Relaxed point defects in SiV2Ru3 (P-3m1)

Each is one defect in a periodic cell, named by the atoms that it adds and removes. Nearby atoms may have rearranged, and its site needn't be the most stable one. Unless it was free, the lattice is the bulk crystal's, which may come from another functional.

One V vacancy (Ru48Si16V31, net moment 1.4 μB), relaxed in r2SCAN:
95
Lattice="-8.3165 7.2496 0.0247 0 7.2144 -10.3065 -16.633 -14.4287 20.6131" pbc="T T T"
Ru -2.089 8.413 -9.468
Ru -4.164 7.214 -7.701
V -6.238 8.456 -6.893
Ru -8.316 9.66 -5.949
Si -2.075 3.615 -5.157
Si -4.175 7.219 -5.136
Si -8.316 7.25 -5.135
Ru -4.171 4.803 -4.343
Ru -10.388 8.446 -4.31
Ru -6.245 8.446 -4.31
V -4.159 2.392 -3.397
V -6.242 6.019 -3.388
Ru -6.248 3.61 -2.581
Ru -12.463 7.245 -2.549
Ru -8.316 7.235 -2.55
V -2.064 1.227 -1.723
V -8.316 4.835 -1.744
V -4.168 4.845 -1.746
V -14.553 8.462 -1.733
Ru -8.316 2.412 -0.814
Ru -4.161 2.431 -0.809
Ru -10.384 6.044 -0.795
Si -4.13 0.026 0.026
Si -10.393 3.617 0.014
Si -6.24 3.617 0.014
Ru -10.392 1.199 0.819
Ru -6.241 1.199 0.819
Ru -12.465 4.84 0.818
Ru -8.316 4.831 0.825
V -2.065 -1.2 1.745
V -12.482 2.419 1.769
V -8.316 2.414 1.767
V -14.547 6.009 1.771
Ru -12.469 0 2.605
Ru -8.316 0.01 2.596
Ru -14.601 3.603 2.584
Ru -10.394 3.645 2.599
V -14.56 1.249 3.402
V -10.395 1.241 3.413
V -16.633 4.813 3.402
V -12.536 4.819 3.398
Ru -16.633 2.42 4.299
Ru -10.378 -1.176 4.352
Ru -6.255 -1.176 4.352
Ru -12.47 2.422 4.372
Si -12.458 0.005 5.17
Si -18.701 3.638 5.161
Si -14.565 3.638 5.161
Ru -12.462 -2.411 5.964
Ru -8.316 -2.404 5.963
Ru -18.719 1.213 5.974
Ru -14.547 1.213 5.974
V -12.474 -4.823 6.91
V -14.544 -1.198 6.919
V -10.391 -1.196 6.918
V -16.633 2.415 6.868
Ru -14.545 -3.589 7.741
Ru -10.385 -3.605 7.725
Ru -16.633 0.026 7.744
Ru -20.803 0.031 7.758
V -14.569 -5.987 8.583
V -16.633 -2.374 8.589
V -12.465 -2.369 8.561
V -18.713 1.247 8.573
Ru -16.633 -4.786 9.484
Ru -12.472 -4.784 9.498
Ru -18.727 -1.166 9.51
Ru -14.539 -1.166 9.51
Si -16.633 -7.17 10.348
Si -12.503 -7.189 10.333
Si -16.633 0.006 10.347
Si -18.685 -3.604 10.354
Si -14.581 -3.604 10.354
Ru -14.544 -6.016 11.145
Ru -20.801 -2.374 11.125
Ru -16.633 -2.357 11.143
V -14.568 -8.414 12.052
V -20.784 -4.795 12.075
V -18.719 -1.206 12.078
Ru -16.633 -7.153 12.889
Ru -22.872 -3.569 12.906
Ru -18.665 -3.612 12.89
V -16.633 -9.543 13.697
V -18.706 -5.966 13.709
V -20.73 -2.396 13.704
Ru -18.731 -8.399 14.655
Ru -14.535 -8.399 14.655
Ru -20.796 -4.793 14.679
Si -14.558 -10.813 15.456
Si -16.633 -7.208 15.453
Ru -16.633 -9.615 16.283
V -18.722 -8.413 17.226
V -16.633 -12.028 17.265
Ru -18.721 -10.804 18.048
Ru -22.882 -8.385 19.818
